Relaxed surfaces of CsSnPd5Te2 (P4/mmm)

Miller indices refer to the conventional cell with roughly a = 4.3 Å, c = 11.1 Å. A slab's termination, or an adsorbate's site, needn't be the most stable one. Unless it was free, the lattice is the bulk crystal's, which may come from another functional.

A (101) slab (3 Cs, 15 Pd, 3 Sn and 6 Te atoms), relaxed in r2SCAN+rVV10 with the first 11 atoms held:
27
Lattice="4.3349 0 0 0 11.8109 0 0 0 28.2714" pbc="T T F"
Pd 2.167 10.212 12.017
Te 2.167 4.827 12.222
Pd 0 6.251 12.784
Cs 0 1.928 13.408
Pd 2.167 7.833 13.408
Pd 0 9.416 14.033
Te 2.167 10.839 14.594
Pd 2.167 5.455 14.8
Sn 0 7.038 15.425
Pd 2.167 8.621 16.049
Te 2.167 3.236 16.255
Te 2.167 6.88 7.994
Pd 0 7.885 8.97
Cs 0 3.841 9.18
Pd 2.167 9.397 9.465
Pd 0 10.87 10.148
Te 2.167 0.483 10.216
Pd 2.167 6.979 10.728
Sn 0 8.584 11.496
Pd 0 4.65 16.793
Pd 2.167 6.303 17.281
Cs 0 0.261 17.581
Pd 0 7.811 18.079
Pd 2.167 4.078 18.755
Te 2.167 9.167 18.764
Sn 0 5.4 19.421
Pd 2.167 6.782 19.894

A (201) slab (10 Cs, 50 Pd, 10 Sn and 20 Te atoms), relaxed in r2SCAN+rVV10 with the first 32 atoms held:
90
Lattice="8.6698 0 0 0 22.3968 0 0 0 27.0123" pbc="T T F"
Pd 2.167 0.83 11.709
Pd 6.502 0.83 11.709
Pd 0 12.029 11.709
Pd 4.335 12.029 11.709
Te 2.167 13.53 12.005
Te 6.502 13.53 12.005
Cs 0 4.55 12.443
Cs 4.335 4.55 12.443
Te 2.167 17.968 12.881
Te 6.502 17.968 12.881
Pd 2.167 8.27 13.177
Pd 6.502 8.27 13.177
Pd 0 19.469 13.177
Pd 4.335 19.469 13.177
Sn 0 9.94 13.506
Sn 4.335 9.94 13.506
Pd 2.167 21.138 13.506
Pd 6.502 21.138 13.506
Pd 0 0.411 13.835
Pd 4.335 0.411 13.835
Pd 2.167 11.609 13.835
Pd 6.502 11.609 13.835
Te 2.167 1.912 14.132
Te 6.502 1.912 14.132
Cs 0 15.329 14.569
Cs 4.335 15.329 14.569
Te 2.167 6.35 15.007
Te 6.502 6.35 15.007
Pd 0 7.851 15.303
Pd 4.335 7.851 15.303
Pd 2.167 19.049 15.303
Pd 6.502 19.049 15.303
Cs 0 5.25 8.062
Te 2.23 19.24 8.32
Te 6.44 19.24 8.32
Pd 2.167 9.339 9.075
Pd 6.502 9.339 9.075
Pd 4.335 20.511 9.107
Pd 0 20.146 9.212
Sn 0 10.792 9.288
Sn 4.335 10.803 9.285
Pd 2.038 21.942 9.351
Pd 6.632 21.942 9.351
Te 2.246 2.51 9.563
Te 6.424 2.51 9.563
Pd 4.335 0.979 9.662
Pd 2.165 12.232 9.699
Pd 6.505 12.232 9.699
Pd 0 1.287 9.869
Cs 0 16.432 10.037
Cs 4.335 16.43 10.055
Te 2.181 7.194 10.603
Te 6.489 7.194 10.603
Pd 0 8.649 11.03
Pd 4.335 8.678 11.038
Pd 2.193 19.798 11.018
Pd 6.477 19.798 11.018
Pd 2.161 10.315 11.544
Pd 6.509 10.315 11.544
Sn 0 21.532 11.456
Sn 4.335 21.519 11.515
Pd 2.174 9.565 15.468
Pd 6.495 9.565 15.468
Sn 0 20.757 15.497
Sn 4.335 20.745 15.557
Pd 2.142 0.082 15.994
Pd 6.528 0.082 15.994
Pd 0 11.202 15.975
Pd 4.335 11.231 15.982
Te 2.154 12.686 16.409
Te 6.516 12.686 16.409
Cs 0 3.449 16.957
Cs 4.335 3.448 16.976
Pd 4.335 18.593 17.143
Pd 2.17 7.648 17.314
Pd 6.5 7.648 17.314
Te 2.089 17.37 17.449
Te 6.581 17.37 17.449
Pd 0 18.901 17.35
Sn 0 9.076 17.727
Sn 4.335 9.088 17.724
Pd 2.297 20.334 17.662
Pd 6.373 20.334 17.662
Pd 4.335 22.131 17.8
Pd 2.168 10.54 17.937
Pd 6.502 10.54 17.937
Pd 0 21.765 17.906
Te 2.105 0.64 18.692
Te 6.565 0.64 18.692
Cs 4.335 14.63 18.95

A (211) slab (6 Cs, 30 Pd, 6 Sn and 12 Te atoms), relaxed in r2SCAN+rVV10 with the first 20 atoms held:
54
Lattice="9.6931 0 0 -3.8772 11.1563 0 0 0 27.7374" pbc="T T F"
Pd 4.847 10.828 11.911
Te 6.785 4.698 12.008
Pd 1.939 3.192 12.274
Pd 6.785 1.516 12.57
Cs 0 7.094 12.57
Pd -1.939 10.997 12.865
Te 2.908 9.49 13.131
Pd 4.847 3.36 13.229
Sn 0 1.684 13.524
Pd 4.847 0.009 13.82
Te 2.908 5.035 13.917
Pd 7.754 3.528 14.183
Pd 2.908 1.853 14.479
Cs 5.816 7.431 14.479
Pd 7.754 0.177 14.775
Te -0.969 9.827 15.04
Pd 0.969 3.697 15.138
Sn 5.816 2.021 15.433
Pd 0.969 0.346 15.729
Te -0.969 5.372 15.826
Te 4.861 3.303 7.911
Cs -1.906 6.19 8.426
Pd -0.102 2.252 8.734
Te 0.945 9.343 8.808
Pd 4.949 0.843 8.889
Pd 5.729 10.639 9.224
Pd 2.909 2.699 9.54
Sn 7.532 1.014 9.789
Te 0.938 4.321 9.968
Pd -0.991 10.486 10.145
Cs 3.761 6.748 10.252
Pd 5.766 2.98 10.375
Pd 1.032 1.21 10.845
Pd 1.869 10.519 11.01
Te -2.964 9.099 11.095
Pd -0.963 3.049 11.335
Sn 3.907 1.343 11.64
Pd 3.975 3.933 16.073
Pd 8.659 2.165 16.254
Pd 3.974 0.452 16.685
Cs 1.996 7.768 16.77
Pd 6.758 4.131 16.952
Sn 2.024 2.321 17.123
Te 4.931 10.161 17.097
Pd 6.783 0.567 17.574
Pd -0.015 4.023 17.924
Te 4.747 5.357 18.24
Pd 5.012 2.54 18.338
Pd 0.021 1.074 18.489
Cs -1.977 8.234 18.696
Pd 2.585 4.069 18.878
Sn 7.66 2.665 18.999
Te 0.87 11.029 19.189
Pd 2.622 1.343 19.397

A (314) slab (9 Cs, 45 Pd, 9 Sn and 18 Te atoms), relaxed in r2SCAN+rVV10 with the first 36 atoms held:
81
Lattice="12.5813 0 0 2.9872 13.3787 0 0 0 30.235" pbc="T T F"
Te 6.772 12.534 13.026
Pd 5.868 0.797 13.096
Pd 7.361 7.486 13.096
Cs 1.81 2.405 13.243
Pd 8.101 2.405 13.243
Sn 9.594 9.094 13.243
Pd 10.333 4.013 13.389
Pd 11.827 10.703 13.389
Te 12.416 5.655 13.459
Pd 5.868 3.606 14.323
Te 5.279 8.653 14.253
Pd 7.361 10.295 14.323
Sn 8.101 5.214 14.469
Cs 3.303 11.903 14.469
Pd 9.594 11.903 14.469
Pd 8.84 0.133 14.616
Pd 10.333 6.822 14.616
Te 10.922 1.775 14.686
Te 3.785 4.773 15.479
Pd 5.868 6.415 15.549
Pd 7.361 13.104 15.549
Sn 6.607 1.334 15.696
Cs 1.81 8.023 15.696
Pd 8.101 8.023 15.696
Pd 8.84 2.942 15.842
Pd 10.333 9.632 15.842
Te 12.416 11.273 15.912
Te 2.291 0.893 16.706
Pd 4.374 2.535 16.776
Pd 5.868 9.224 16.776
Pd 6.607 4.143 16.922
Cs 12.898 4.143 16.922
Sn 8.101 10.832 16.922
Pd 8.84 5.751 17.069
Te 10.922 7.393 17.139
Pd 10.333 12.441 17.069
Pd 10.66 9.741 8.443
Te 8.493 10.961 9.178
Pd 10.614 12.439 9.616
Pd 9.12 5.735 9.659
Sn 11.119 7.48 9.663
Pd 13.066 9.233 9.744
Te 6.836 6.833 10.419
Cs 5.054 10.236 10.515
Pd 8.745 8.615 10.569
Pd 7.647 1.712 10.668
Sn 9.672 3.402 10.83
Pd 11.607 5.219 10.992
Pd 10.928 10.123 11.018
Pd 13.072 11.892 10.963
Te 5.478 2.962 11.63
Pd 8.712 11.329 11.83
Pd 7.453 4.686 11.86
Cs 3.372 6.238 11.859
Pd 10.203 1.136 12.138
Te 14.069 9.723 12.073
Sn 10.983 12.909 12.141
Pd 9.584 6.467 12.15
Pd 11.987 7.953 12.253
Pd 4.245 5.306 17.934
Pd 6.035 12.091 17.932
Sn 6.617 6.893 18.075
Pd 5.218 0.436 18.177
Pd 7.521 1.87 18.231
Cs 11.314 0.2 18.294
Te 9.535 3.532 18.397
Pd 8.866 8.529 18.356
Te 4.074 10.379 18.443
Sn 5.28 3.058 19.197
Pd 4.461 7.914 19.221
Pd 6.573 9.735 19.315
Pd 8.741 11.41 19.366
Pd 7.447 4.631 19.542
Cs 12.581 9.756 19.557
Te 2.52 6.223 19.736
Te 10.701 13.074 19.698
Pd 4.977 5.399 20.49
Pd 7.007 7.37 20.63
Te 8.705 9.316 20.946
Cs 10.648 6.028 20.999
Te 7.05 5.216 22.088

A (304) slab (9 Cs, 45 Pd, 9 Sn and 18 Te atoms), relaxed in r2SCAN+rVV10 with the first 40 atoms held:
81
Lattice="4.3349 0 0 0 37.2426 0 0 0 30.8253" pbc="T T F"
Pd 0 30.691 12.666
Sn 0 7.705 12.819
Cs 0 26.326 12.819
Pd 0 21.961 12.971
Te 2.167 3.836 13.232
Pd 2.167 17.941 13.305
Pd 2.167 32.197 13.458
Pd 2.167 9.211 13.611
Te 2.167 23.315 13.684
Pd 0 5.19 13.945
Cs 0 0.825 14.097
Sn 0 19.446 14.097
Pd 0 33.703 14.25
Te 2.167 15.577 14.511
Pd 2.167 29.682 14.584
Pd 2.167 6.696 14.737
Pd 2.167 20.952 14.89
Te 2.167 35.057 14.963
Pd 0 16.931 15.223
Cs 0 12.567 15.376
Sn 0 31.188 15.376
Pd 0 8.202 15.529
Te 2.167 27.319 15.79
Pd 2.167 4.181 15.863
Pd 2.167 18.437 16.016
Te 2.167 9.556 16.241
Pd 2.167 32.694 16.168
Pd 0 28.673 16.502
Sn 0 5.687 16.655
Cs 0 24.308 16.655
Pd 0 19.943 16.808
Te 2.167 1.818 17.069
Pd 2.167 15.922 17.142
Pd 2.167 30.179 17.294
Pd 2.167 7.193 17.447
Te 2.167 21.297 17.52
Pd 0 3.172 17.781
Sn 0 17.428 17.934
Cs 0 36.049 17.934
Pd 0 31.685 18.087
Pd 2.167 8.257 8.458
Sn 0 9.613 9.034
Te 2.167 5.779 9.345
Pd 2.167 20.191 9.675
Pd 2.167 10.89 9.788
Pd 0 7.101 10.123
Sn 0 21.513 10.285
Te 2.167 17.7 10.544
Pd 2.167 31.911 10.863
Pd 2.167 8.56 11.086
Pd 2.167 22.748 11.104
Cs 0 14.708 11.398
Pd 0 18.971 11.371
Sn 0 33.236 11.573
Pd 0 10.223 11.713
Te 2.167 29.429 11.838
Pd 2.167 6.09 11.997
Te 2.167 11.649 12.309
Pd 2.167 20.376 12.329
Pd 2.167 34.565 12.332
Pd 2.167 27.551 18.351
Pd 2.167 4.646 18.47
Te 2.167 13.629 18.663
Pd 2.167 18.983 18.777
Te 2.167 33.018 18.878
Pd 0 15.011 18.985
Sn 0 29.186 19.095
Pd 0 6.009 19.244
Cs 0 10.155 19.356
Pd 2.167 16.438 19.768
Te 2.167 25.294 19.947
Pd 0 26.7 20.072
Pd 2.167 30.63 20.097
Te 2.167 7.051 20.196
Pd 0 17.844 20.507
Cs 0 21.928 20.646
Pd 2.167 28.025 20.981
Te 2.167 18.826 21.503
Pd 0 29.419 21.697
Cs 0 33.029 21.993
Te 2.167 30.142 22.896

A (304) slab (9 Cs, 45 Pd, 9 Sn and 18 Te atoms), relaxed in r2SCAN+rVV10 with the first 32 atoms held:
81
Lattice="4.3349 0 0 0 37.2426 0 0 0 29.5465" pbc="T T F"
Pd 0 30.691 12.666
Sn 0 7.705 12.819
Cs 0 26.326 12.819
Pd 0 21.961 12.971
Te 2.167 3.836 13.232
Pd 2.167 17.941 13.305
Pd 2.167 32.197 13.458
Pd 2.167 9.211 13.611
Te 2.167 23.315 13.684
Pd 0 5.19 13.945
Cs 0 0.825 14.097
Sn 0 19.446 14.097
Pd 0 33.703 14.25
Te 2.167 15.577 14.511
Pd 2.167 29.682 14.584
Pd 2.167 6.696 14.737
Pd 2.167 20.952 14.89
Te 2.167 35.057 14.963
Pd 0 16.931 15.223
Cs 0 12.567 15.376
Sn 0 31.188 15.376
Pd 0 8.202 15.529
Te 2.167 27.319 15.79
Pd 2.167 4.181 15.863
Pd 2.167 18.437 16.016
Te 2.167 9.556 16.241
Pd 2.167 32.694 16.168
Pd 0 28.673 16.502
Sn 0 5.687 16.655
Cs 0 24.308 16.655
Pd 0 19.943 16.808
Te 2.167 1.818 17.069
Pd 2.167 8.404 8.42
Sn 0 9.721 9.04
Te 2.167 5.907 9.238
Pd 2.167 20.192 9.675
Pd 2.167 10.965 9.823
Pd 0 7.178 10.102
Cs 0 2.909 10.183
Sn 0 21.514 10.286
Te 2.167 17.702 10.542
Pd 2.167 31.831 10.874
Pd 0 35.736 10.904
Te 2.167 37.108 10.944
Pd 2.167 8.595 11.075
Pd 2.167 22.75 11.103
Cs 0 14.713 11.392
Pd 0 18.971 11.371
Sn 0 33.194 11.596
Pd 0 10.237 11.729
Te 2.167 29.365 11.869
Pd 2.167 6.097 11.955
Te 2.167 11.66 12.348
Pd 2.167 20.377 12.328
Pd 2.167 34.656 12.283
Pd 2.167 15.832 17.089
Pd 2.167 30.214 17.206
Pd 2.167 7.222 17.496
Te 2.167 21.311 17.539
Pd 0 3.196 17.609
Sn 0 17.468 17.822
Cs 0 36.016 18.022
Pd 0 31.672 18.095
Pd 2.167 27.661 18.269
Pd 2.167 4.655 18.462
Te 2.167 13.618 18.714
Pd 2.167 18.991 18.766
Te 2.167 33.043 18.828
Pd 0 15.03 18.867
Pd 0 6.048 19.232
Cs 0 10.16 19.37
Sn 0 29.151 19.388
Pd 0 26.479 19.517
Pd 2.167 16.431 19.702
Pd 2.167 30.638 19.853
Te 2.167 7.04 20.224
Pd 0 17.864 20.407
Te 2.167 25.381 20.445
Cs 0 21.94 20.673
Pd 2.167 28.084 20.797
Te 2.167 18.759 21.484

A (214) slab (7 Cs, 35 Pd, 7 Sn and 14 Te atoms), relaxed in r2SCAN+rVV10 with the first 27 atoms held:
63
Lattice="9.6931 0 0 3.8772 13.4476 0 0 0 28.7277" pbc="T T F"
Pd 6.785 9.215 12.15
Te 4.847 11.024 12.059
Pd 8.724 7.266 12.339
Pd 10.662 5.317 12.528
Te 2.908 3.508 12.618
Pd 9.693 9.774 12.942
Cs 9.693 1.101 13.131
Sn 11.632 7.825 13.131
Pd 3.877 5.876 13.32
Te 10.662 12.142 13.643
Pd 12.601 10.333 13.733
Pd 4.847 8.384 13.923
Pd 6.785 6.435 14.112
Te 8.724 4.626 14.202
Pd 5.816 10.892 14.525
Cs 5.816 2.219 14.715
Sn 7.754 8.943 14.715
Pd 9.693 6.994 14.904
Te 6.785 13.26 15.227
Pd 8.724 11.451 15.317
Pd 10.662 9.502 15.507
Pd 2.908 7.553 15.696
Te 4.847 5.744 15.786
Pd 11.632 12.01 16.109
Cs 1.939 3.337 16.298
Sn 3.877 10.061 16.298
Pd 5.816 8.112 16.488
Pd 1.963 6.221 8.476
Sn 3.983 4.524 8.623
Pd 5.913 2.787 8.716
Te 2.9 8.663 8.716
Pd 4.889 7.009 9.087
Pd 6.826 5.18 9.313
Pd 8.854 3.251 9.648
Cs 11.751 12.105 9.707
Pd 7.629 7.653 9.84
Sn 9.511 5.739 9.995
Pd 1.877 3.897 10.179
Te 8.711 9.947 10.421
Pd 10.67 8.153 10.534
Pd 2.964 6.269 10.921
Te 6.909 2.139 10.978
Pd 4.93 4.146 11.083
Pd 3.839 8.763 11.299
Cs 7.684 13.438 11.35
Sn 5.797 6.749 11.598
Pd 7.67 4.715 11.824
Pd 4.95 12.411 16.892
Pd 6.92 10.527 17.116
Pd 8.767 8.589 17.269
Te 10.672 6.799 17.395
Te 8.926 0.721 17.476
Pd 7.722 13.085 17.622
Sn 9.671 11.129 17.811
Cs 7.637 4.492 18.021
Pd 6.48 0.206 18.068
Pd 11.572 9.167 18.113
Te 4.662 1.961 18.589
Pd 12.437 11.719 18.628
Pd 4.834 9.85 18.722
Te 6.827 8.241 19.002
Cs 3.824 6.119 19.716
Te 2.911 9.844 20.447

A (214) slab (11 Cs, 55 Pd, 11 Sn and 22 Te atoms), relaxed in r2SCAN+rVV10 with the first 27 atoms held:
99
Lattice="9.6931 0 0 3.8772 13.4476 0 0 0 35.063" pbc="T T F"
Te 6.785 13.26 15.227
Pd 8.724 11.451 15.317
Pd 10.662 9.502 15.507
Pd 2.908 7.553 15.696
Te 4.847 5.744 15.786
Pd 11.632 12.01 16.109
Cs 1.939 3.337 16.298
Sn 3.877 10.061 16.298
Pd 5.816 8.112 16.488
Te 8.724 0.93 16.811
Pd 4.847 12.569 16.901
Pd 6.785 10.62 17.09
Pd 8.724 8.671 17.28
Te 10.662 6.862 17.37
Pd 7.754 13.128 17.693
Cs 7.754 4.455 17.882
Sn 9.693 11.179 17.882
Pd 11.632 9.23 18.072
Te 4.847 2.048 18.395
Pd 6.785 0.239 18.485
Pd 12.601 11.738 18.674
Pd 4.847 9.789 18.864
Te 6.785 7.98 18.954
Pd 9.693 0.798 19.277
Cs 3.877 5.573 19.466
Sn 5.816 12.297 19.466
Pd 7.754 10.348 19.655
Pd 1.955 6.347 8.551
Sn 3.971 4.642 8.67
Te 2.878 8.785 8.738
Pd 5.898 2.895 8.766
Pd 4.843 7.123 9.169
Pd 6.775 5.29 9.397
Pd 8.792 3.352 9.681
Cs 11.735 12.231 9.702
Pd 7.564 7.756 9.918
Sn 9.461 5.843 10.029
Pd 1.818 4.029 10.166
Te 8.696 10.038 10.411
Pd 10.641 8.241 10.546
Te 6.874 2.24 11.038
Pd 2.931 6.364 11.035
Pd 4.876 4.223 11.148
Cs 3.797 0.056 11.32
Pd 3.814 8.891 11.3
Sn 5.737 6.843 11.691
Pd 7.637 4.797 11.894
Te 4.835 11.166 12.045
Pd 6.797 9.388 12.194
Pd 8.712 7.353 12.387
Te 2.78 3.471 12.55
Pd 10.578 5.355 12.59
Pd 9.701 9.837 12.893
Sn 11.629 7.889 13.142
Cs 9.67 1.123 13.196
Pd 3.812 5.795 13.436
Te 10.638 12.189 13.628
Pd 12.598 10.396 13.727
Pd 4.812 8.381 13.872
Pd 6.799 6.473 14.171
Te 8.693 4.637 14.273
Pd 5.781 10.898 14.517
Cs 5.769 2.235 14.686
Sn 7.766 8.974 14.714
Pd 9.697 6.991 14.933
Te 0.972 3.24 19.799
Pd 2.862 1.386 19.952
Pd 8.689 12.849 20.28
Pd 10.655 10.891 20.462
Te 2.91 9.087 20.561
Pd 5.841 1.87 20.815
Sn 11.652 13.357 21.053
Cs 9.754 6.626 21.212
Pd 3.926 11.434 21.264
Pd 8.74 2.5 21.422
Te 6.737 4.235 21.485
Pd 1.023 0.537 21.8
Pd 6.749 11.913 22.04
Pd 2.065 3.216 22.169
Te 8.729 10.167 22.15
Sn 3.769 0.998 22.499
Cs 5.853 7.731 22.671
Pd 9.711 12.526 22.834
Pd 4.973 3.315 23.168
Pd 7.033 1.507 23.325
Pd 12.723 13.018 23.577
Te 3.185 5.167 23.715
Pd 7.782 4.081 23.829
Te 4.874 11.18 23.787
Sn 9.774 2.177 23.903
Pd 10.414 4.698 24.319
Pd 1.911 0.118 24.422
Cs 11.52 8.957 24.38
Pd 2.688 2.699 24.739
Pd 4.863 0.927 24.894
Te 8.541 6.358 24.93
Te 10.756 12.809 25.306
Cs 7.775 10.674 26.065
Te 2.984 0.969 26.672

A (302) slab (8 Cs, 40 Pd, 8 Sn and 16 Te atoms), relaxed in r2SCAN+rVV10 with the first 27 atoms held:
72
Lattice="4.3349 0 0 0 34.081 0 0 0 28.1156" pbc="T T F"
Pd 2.167 32.427 12.116
Pd 2.167 7.877 12.382
Pd 0 34.073 12.549
Te 2.167 17.574 12.692
Sn 0 9.522 12.815
Cs 0 26.563 12.815
Te 2.167 1.471 12.938
Pd 0 19.053 13.081
Pd 2.167 11.168 13.248
Pd 2.167 20.699 13.514
Pd 2.167 30.23 13.78
Pd 0 22.345 13.947
Te 2.167 5.846 14.089
Cs 0 14.835 14.213
Sn 0 31.876 14.213
Te 2.167 23.824 14.336
Pd 0 7.325 14.478
Pd 2.167 33.521 14.645
Pd 2.167 8.971 14.911
Pd 2.167 18.502 15.177
Pd 0 10.617 15.344
Te 2.167 28.199 15.487
Cs 0 3.107 15.61
Sn 0 20.148 15.61
Te 2.167 12.096 15.733
Pd 0 29.679 15.876
Pd 2.167 21.793 16.043
Te 2.167 19.159 8.234
Pd 2.167 9.232 8.36
Sn 0 10.662 8.68
Pd 2.167 12.061 9.138
Pd 0 20.261 9.097
Pd 2.167 21.803 9.469
Pd 2.167 31.6 9.635
Cs 0 16.29 9.734
Te 2.167 7.003 9.764
Pd 0 23.319 9.944
Te 2.167 24.725 9.852
Sn 0 33.049 10.026
Pd 0 8.434 10.289
Pd 2.167 0.417 10.497
Pd 2.167 10.048 10.888
Pd 2.167 19.524 10.94
Te 2.167 29.402 11.131
Pd 0 11.77 11.191
Cs 0 4.233 11.251
Te 2.167 13.3 11.446
Sn 0 21.217 11.541
Pd 0 30.807 11.642
Pd 2.167 22.983 11.889
Pd 2.167 31.379 16.156
Pd 2.167 6.686 16.541
Pd 0 33.002 16.757
Sn 0 8.437 16.892
Te 2.167 16.594 17.178
Pd 0 18.022 17.182
Cs 0 25.175 17.248
Te 2.167 0.354 17.301
Pd 2.167 10.133 17.465
Pd 2.167 19.573 17.629
Pd 2.167 29.35 17.878
Pd 0 21.091 18.046
Sn 0 30.756 18.378
Pd 0 6.296 18.459
Te 2.167 4.892 18.631
Cs 0 13.418 18.641
Te 2.167 22.328 18.722
Pd 2.167 32.201 18.694
Pd 2.167 7.862 18.953
Pd 0 9.427 19.313
Cs 0 2.062 19.844
Te 2.167 10.531 20.176

A (111) slab (8 Cs, 40 Pd, 8 Sn and 16 Te atoms), relaxed in r2SCAN+rVV10 with the first 28 atoms held:
72
Lattice="11.8109 0 0 -3.182 11.8408 0 0 0 28.1899" pbc="T T F"
Pd 11.007 1.371 12.208
Pd 10.212 4.331 12.208
Pd 9.416 7.291 12.208
Pd 8.621 10.252 12.208
Te 4.827 4.471 12.358
Te 3.236 10.392 12.358
Sn 8.629 2.319 13.227
Pd 7.833 5.279 13.227
Sn 7.038 8.239 13.227
Pd 6.242 11.199 13.227
Te 0.619 0.166 14.095
Te -0.972 6.087 14.095
Pd 7.046 0.307 14.245
Pd 6.251 3.267 14.245
Pd 5.455 6.227 14.245
Pd 4.66 9.187 14.245
Cs 1.928 3.692 14.703
Cs 0.337 9.612 14.703
Pd 10.212 1.157 15.16
Pd 9.416 4.117 15.16
Pd 8.621 7.078 15.16
Pd 7.825 10.038 15.16
Te 4.827 1.297 15.311
Te 3.236 7.218 15.311
Pd 7.833 2.105 16.179
Sn 7.038 5.065 16.179
Pd 6.242 8.025 16.179
Sn 5.447 10.986 16.179
Te 1.889 0.489 8.053
Pd 9.051 0.688 8.394
Pd 8.115 3.942 8.422
Cs 3.805 4.017 8.408
Cs 2.105 10.246 8.416
Pd 7.286 6.629 8.47
Pd 6.476 9.749 8.456
Te 6.777 1.801 9.055
Te 4.99 7.689 9.099
Pd -1.918 7.279 9.226
Pd -2.656 10.448 9.234
Pd -0.185 1.469 9.275
Pd -1.152 4.629 9.286
Pd 9.36 2.499 10.397
Pd 7.748 8.446 10.433
Sn 8.445 5.459 10.491
Sn 6.933 11.377 10.462
Te -1.054 9.147 10.815
Te 0.516 3.399 10.853
Pd 7.719 0.546 11.304
Pd 6.945 3.357 11.32
Pd 6.078 6.498 11.329
Pd 5.346 9.315 11.293
Cs 3.485 0.929 11.547
Cs 1.966 6.885 11.577
Te 10.878 2.899 17.107
Pd 4.585 5.961 17.092
Pd 3.791 8.946 17.114
Te 9.337 8.944 17.081
Pd 2.971 11.837 17.067
Pd 5.479 3 17.237
Pd 9.624 0.801 18.019
Pd 8.042 6.918 18.019
Pd 7.112 9.954 18.028
Pd 8.66 3.888 18.088
Cs 2.073 0.589 18.315
Cs 0.343 6.412 18.362
Te 1.943 10.002 18.69
Te 3.731 4.177 18.836
Sn 5.627 7.864 18.844
Sn 7.27 1.692 18.857
Pd 4.62 10.75 18.91
Pd 6.253 5.103 19.037
Te 8.611 5.498 20.156

A (313) slab (9 Cs, 45 Pd, 9 Sn and 18 Te atoms), relaxed in r2SCAN+rVV10 with the first 37 atoms held:
81
Lattice="11.8109 0 0 -1.591 13.6155 0 0 0 30.3056" pbc="T T F"
Cs 1.928 7.126 12.638
Te -0.972 9.547 13.129
Pd 10.212 0.503 13.234
Pd 9.416 7.311 13.234
Pd 6.251 2.801 13.325
Pd 7.833 5.056 13.28
Pd 5.455 9.608 13.325
Sn 7.038 11.863 13.28
Te 4.827 0.564 13.431
Cs 1.928 2.986 13.922
Te 10.839 5.407 14.413
Pd 9.416 3.171 14.518
Pd 8.621 9.978 14.518
Pd 7.833 0.915 14.564
Pd 5.455 5.468 14.609
Sn 7.038 7.723 14.564
Pd 4.66 12.276 14.609
Te 3.236 10.039 14.715
Cs 0.337 12.461 15.206
Te 10.839 1.267 15.697
Sn 7.038 3.583 15.848
Pd 8.621 5.838 15.802
Pd 6.242 10.39 15.848
Pd 7.825 12.646 15.802
Pd 5.455 1.328 15.893
Pd 4.66 8.135 15.893
Te 3.236 5.899 15.998
Cs 0.337 8.32 16.489
Te 9.248 10.742 16.98
Pd 8.621 1.697 17.086
Pd 6.242 6.25 17.131
Pd 7.825 8.505 17.086
Sn 5.447 13.058 17.131
Pd 4.66 3.995 17.177
Pd 3.864 10.803 17.177
Te 3.236 1.758 17.282
Cs 0.337 4.18 17.773
Pd 7.259 12.742 8.431
Pd 9.84 13.079 9.431
Te 4.905 13.175 9.423
Sn 8.594 10.782 9.531
Pd 8.037 1.667 9.665
Pd 7.283 8.483 9.703
Pd 10.68 2.009 10.684
Sn 8.705 6.483 10.75
Te 4.856 8.779 10.731
Pd 9.95 8.834 10.748
Pd 6.092 11.084 10.713
Pd 7.342 4.214 10.767
Cs 1.917 11.433 10.988
Pd 7.702 13.235 10.959
Te 0.632 0.313 11.658
Pd 10.095 4.534 11.937
Pd 6.91 0.042 12.025
Te 4.996 4.699 11.976
Pd 6.31 6.974 12.032
Pd 9.548 11.555 12.019
Sn 8.555 2.286 12.133
Pd 7.772 9.357 12.14
Pd 8.015 4.427 18.303
Te 9.381 6.67 18.272
Sn 5.475 8.869 18.336
Pd 6.292 2.332 18.435
Pd 3.758 6.594 18.411
Pd 7.078 11.159 18.421
Pd 3.219 13.602 18.398
Te 1.984 11.351 19.057
Cs -1.497 13.603 19.193
Pd 7.695 0.252 19.511
Sn 5.61 4.844 19.489
Pd 4.639 11.557 19.641
Te 9.097 2.434 19.678
Pd 7.189 7.029 19.665
Pd 3.239 9.151 19.712
Te 2.055 6.915 20.424
Cs 10.026 9.55 20.634
Pd 6.02 9.5 20.818
Pd 4.725 6.975 20.868
Te 6.976 11.91 21.018
Cs 9.927 5.251 21.871
Te 6.923 7.531 22.268
